Relaxed structures: Fm-3m MgO(100) on Pm-3m RbAu(110)

8 cells of MgO(100) on 3 of RbAu(110), with [011] along [1-10]; the film is strained by +2.6% and −3.3% in the plane and +0.3% along its normal. The learned potential PET-MAD placed the film on the substrate, for up to three pairs of terminations. DFT then relaxed up to 6 Å on each side of the interface, with the rest of the substrate held and the rest of the film rigid, and the same atoms of each slab alone.

The interface (24 Au, 72 Mg, 72 O and 24 Rb atoms), relaxed in r2SCAN+rVV10:
192
Lattice="0 5.7226 0 -12.1395 0 0 0 0 53.76" pbc="T T F"
Rb -8.096 2.87 6.999
Rb -4.05 2.87 6.999
Rb -0.003 2.87 6.999
Au -10.124 0.012 7.18
Au -6.077 0.012 7.18
Au -2.031 0.012 7.18
Rb -8.096 0.004 9.931
Rb -4.05 0.004 9.931
Rb -0.003 0.004 9.931
Au -10.118 2.867 9.852
Au -6.072 2.867 9.852
Au -2.025 2.867 9.852
Au -10.116 0 12.736
Au -6.07 0 12.736
Au -2.023 0 12.736
Rb -8.093 2.861 12.736
Rb -4.047 2.861 12.736
Rb 0 2.861 12.736
Rb -8.093 0 15.597
Rb -4.047 0 15.597
Rb 0 0 15.597
Au -10.116 2.861 15.597
Au -6.07 2.861 15.597
Au -2.023 2.861 15.597
Au -10.116 0 18.458
Au -6.07 0 18.458
Au -2.023 0 18.458
Rb -8.093 2.861 18.458
Rb -4.047 2.861 18.458
Rb 0 2.861 18.458
Rb -8.093 0 21.32
Rb -4.047 0 21.32
Rb 0 0 21.32
Au -10.116 2.861 21.32
Au -6.07 2.861 21.32
Au -2.023 2.861 21.32
Au -10.109 0.009 24.148
Au -2.031 0.009 24.149
Rb 0 2.866 24.125
Au -6.069 0.008 24.162
Rb -8.075 2.866 24.164
Rb -4.064 2.866 24.165
Au -10.172 2.851 26.937
Au -1.966 2.853 26.937
Au -6.073 2.862 27.028
Rb -12.138 5.707 26.959
Rb -8.147 5.707 26.961
Rb -3.994 5.71 26.963
Mg -10.605 3.025 29.844
Mg -1.524 3.025 29.845
O -12.134 1.575 29.922
Mg -7.566 3.026 29.922
Mg -4.562 3.026 29.923
O -12.134 4.484 29.897
O -9.073 4.483 29.928
O -3.056 4.482 29.929
Mg -10.597 0.174 30.039
Mg -1.532 0.174 30.039
O -9.072 1.579 29.956
O -6.064 1.581 30.005
O -3.057 1.579 29.956
O -6.064 4.482 29.979
Mg -7.562 0.173 30.101
Mg -4.567 0.173 30.102
Mg -12.134 1.615 32.05
O -10.617 3.032 32.048
O -1.511 3.032 32.049
Mg -12.134 4.445 32.047
O -10.617 0.167 32.079
O -7.584 0.167 32.116
O -4.545 0.167 32.117
O -1.512 0.167 32.079
Mg -9.103 1.615 32.075
Mg -6.064 1.615 32.103
Mg -3.026 1.615 32.076
O -7.584 3.033 32.08
O -4.545 3.033 32.081
Mg -9.103 4.445 32.072
Mg -6.064 4.446 32.099
Mg -3.025 4.445 32.073
Mg -10.621 0.168 34.177
Mg -7.587 0.168 34.19
Mg -4.542 0.168 34.19
Mg -1.508 0.168 34.178
O -12.134 1.601 34.173
O -9.104 1.602 34.182
O -6.064 1.602 34.191
O -3.024 1.602 34.182
Mg -10.621 3.031 34.178
Mg -7.587 3.031 34.189
Mg -4.542 3.031 34.189
Mg -1.507 3.031 34.178
O -12.134 4.459 34.174
O -9.105 4.459 34.183
O -6.064 4.458 34.191
O -3.024 4.459 34.183
O -10.617 0.169 36.287
O -7.582 0.169 36.287
O -4.547 0.169 36.287
O -1.512 0.169 36.287
Mg -12.134 1.599 36.287
Mg -9.099 1.599 36.287
Mg -6.064 1.599 36.287
Mg -3.03 1.599 36.287
O -10.617 3.03 36.287
O -7.582 3.03 36.287
O -4.547 3.03 36.287
O -1.512 3.03 36.287
Mg -12.134 4.461 36.287
Mg -9.099 4.461 36.287
Mg -6.064 4.461 36.287
Mg -3.03 4.461 36.287
Mg -10.617 0.169 38.386
Mg -7.582 0.169 38.386
Mg -4.547 0.169 38.386
Mg -1.512 0.169 38.386
O -12.134 1.599 38.386
O -9.099 1.599 38.386
O -6.064 1.599 38.386
O -3.03 1.599 38.386
Mg -10.617 3.03 38.386
Mg -7.582 3.03 38.386
Mg -4.547 3.03 38.386
Mg -1.512 3.03 38.386
O -12.134 4.461 38.386
O -9.099 4.461 38.386
O -6.064 4.461 38.386
O -3.03 4.461 38.386
O -10.617 0.169 40.485
O -7.582 0.169 40.485
O -4.547 0.169 40.485
O -1.512 0.169 40.485
Mg -12.134 1.599 40.485
Mg -9.099 1.599 40.485
Mg -6.064 1.599 40.485
Mg -3.03 1.599 40.485
O -10.617 3.03 40.485
O -7.582 3.03 40.485
O -4.547 3.03 40.485
O -1.512 3.03 40.485
Mg -12.134 4.461 40.485
Mg -9.099 4.461 40.485
Mg -6.064 4.461 40.485
Mg -3.03 4.461 40.485
Mg -10.619 0.169 42.587
Mg -7.584 0.169 42.587
Mg -4.549 0.169 42.587
Mg -1.514 0.169 42.587
O -12.136 1.599 42.569
O -9.101 1.599 42.569
O -6.066 1.599 42.569
O -3.031 1.599 42.569
Mg -10.619 3.03 42.587
Mg -7.584 3.03 42.587
Mg -4.549 3.03 42.587
Mg -1.514 3.03 42.587
O -12.136 4.461 42.569
O -9.101 4.461 42.569
O -6.066 4.461 42.569
O -3.031 4.461 42.569
O -10.619 0.169 44.664
O -7.584 0.169 44.664
O -4.549 0.169 44.664
O -1.515 0.169 44.664
Mg -12.137 1.599 44.682
Mg -9.102 1.599 44.682
Mg -6.067 1.599 44.682
Mg -3.032 1.599 44.682
O -10.619 3.03 44.664
O -7.584 3.03 44.664
O -4.549 3.03 44.664
O -1.515 3.03 44.664
Mg -12.137 4.461 44.682
Mg -9.102 4.461 44.682
Mg -6.067 4.461 44.682
Mg -3.032 4.461 44.682
Mg -10.619 0.169 46.772
Mg -7.584 0.169 46.772
Mg -4.55 0.169 46.772
Mg -1.515 0.169 46.772
O -12.136 1.6 46.787
O -9.101 1.6 46.787
O -6.066 1.6 46.787
O -3.031 1.6 46.787
Mg -10.619 3.03 46.772
Mg -7.584 3.03 46.772
Mg -4.55 3.03 46.772
Mg -1.515 3.03 46.772
O -12.136 4.461 46.787
O -9.101 4.461 46.787
O -6.066 4.461 46.787
O -3.031 4.461 46.787

The strained slab of Fm-3m MgO(100) alone (72 Mg and 72 O atoms), relaxed in r2SCAN+rVV10:
144
Lattice="0 5.7226 0 -12.1395 0 0 0 0 30.24" pbc="T T F"
Mg -10.615 0.168 6.728
Mg -7.58 0.168 6.728
Mg -4.545 0.168 6.728
Mg -1.51 0.168 6.728
O -12.133 1.598 6.688
O -9.098 1.598 6.688
O -6.063 1.598 6.688
O -3.028 1.598 6.688
Mg -10.615 3.029 6.728
Mg -7.58 3.029 6.728
Mg -4.545 3.029 6.728
Mg -1.51 3.029 6.728
O -12.133 4.46 6.688
O -9.098 4.46 6.688
O -6.063 4.46 6.688
O -3.028 4.46 6.688
O -10.615 0.168 8.818
O -7.58 0.168 8.818
O -4.545 0.168 8.818
O -1.51 0.168 8.818
Mg -12.133 1.598 8.811
Mg -9.098 1.598 8.811
Mg -6.063 1.598 8.811
Mg -3.028 1.598 8.811
O -10.615 3.029 8.818
O -7.58 3.029 8.818
O -4.545 3.029 8.818
O -1.51 3.029 8.818
Mg -12.133 4.46 8.811
Mg -9.098 4.46 8.811
Mg -6.063 4.46 8.811
Mg -3.028 4.46 8.811
Mg -10.615 0.168 10.918
Mg -7.58 0.168 10.918
Mg -4.545 0.168 10.918
Mg -1.51 0.168 10.918
O -12.132 1.598 10.918
O -9.097 1.598 10.918
O -6.063 1.598 10.918
O -3.028 1.598 10.918
Mg -10.615 3.029 10.918
Mg -7.58 3.029 10.918
Mg -4.545 3.029 10.918
Mg -1.51 3.029 10.918
O -12.132 4.46 10.918
O -9.097 4.46 10.918
O -6.063 4.46 10.918
O -3.028 4.46 10.918
O -10.615 0.168 13.021
O -7.58 0.168 13.021
O -4.545 0.168 13.021
O -1.51 0.168 13.021
Mg -12.132 1.598 13.021
Mg -9.097 1.598 13.021
Mg -6.063 1.598 13.021
Mg -3.028 1.598 13.021
O -10.615 3.029 13.021
O -7.58 3.029 13.021
O -4.545 3.029 13.021
O -1.51 3.029 13.021
Mg -12.132 4.46 13.021
Mg -9.097 4.46 13.021
Mg -6.063 4.46 13.021
Mg -3.028 4.46 13.021
Mg -10.615 0.168 15.12
Mg -7.58 0.168 15.12
Mg -4.545 0.168 15.12
Mg -1.51 0.168 15.12
O -12.132 1.598 15.12
O -9.097 1.598 15.12
O -6.063 1.598 15.12
O -3.028 1.598 15.12
Mg -10.615 3.029 15.12
Mg -7.58 3.029 15.12
Mg -4.545 3.029 15.12
Mg -1.51 3.029 15.12
O -12.132 4.46 15.12
O -9.097 4.46 15.12
O -6.063 4.46 15.12
O -3.028 4.46 15.12
O -10.615 0.168 17.219
O -7.58 0.168 17.219
O -4.545 0.168 17.219
O -1.51 0.168 17.219
Mg -12.132 1.598 17.219
Mg -9.097 1.598 17.219
Mg -6.063 1.598 17.219
Mg -3.028 1.598 17.219
O -10.615 3.029 17.219
O -7.58 3.029 17.219
O -4.545 3.029 17.219
O -1.51 3.029 17.219
Mg -12.132 4.46 17.219
Mg -9.097 4.46 17.219
Mg -6.063 4.46 17.219
Mg -3.028 4.46 17.219
Mg -10.617 0.167 19.321
Mg -7.582 0.167 19.321
Mg -4.547 0.167 19.321
Mg -1.512 0.167 19.321
O -12.134 1.598 19.304
O -9.099 1.598 19.304
O -6.064 1.598 19.304
O -3.029 1.598 19.304
Mg -10.617 3.029 19.321
Mg -7.582 3.029 19.321
Mg -4.547 3.029 19.321
Mg -1.512 3.029 19.321
O -12.134 4.459 19.304
O -9.099 4.459 19.304
O -6.064 4.459 19.304
O -3.029 4.459 19.304
O -10.617 0.167 21.398
O -7.582 0.167 21.398
O -4.548 0.167 21.398
O -1.513 0.167 21.398
Mg -12.135 1.598 21.416
Mg -9.1 1.598 21.416
Mg -6.065 1.598 21.416
Mg -3.03 1.598 21.416
O -10.617 3.029 21.398
O -7.582 3.029 21.398
O -4.548 3.029 21.398
O -1.513 3.029 21.398
Mg -12.135 4.459 21.416
Mg -9.1 4.459 21.416
Mg -6.065 4.459 21.416
Mg -3.03 4.459 21.416
Mg -10.617 0.168 23.506
Mg -7.583 0.168 23.506
Mg -4.548 0.168 23.506
Mg -1.513 0.168 23.506
O -12.134 1.598 23.521
O -9.099 1.598 23.521
O -6.064 1.598 23.521
O -3.029 1.598 23.521
Mg -10.617 3.029 23.506
Mg -7.583 3.029 23.506
Mg -4.548 3.029 23.506
Mg -1.513 3.029 23.506
O -12.134 4.46 23.521
O -9.099 4.46 23.521
O -6.064 4.46 23.521
O -3.029 4.46 23.521
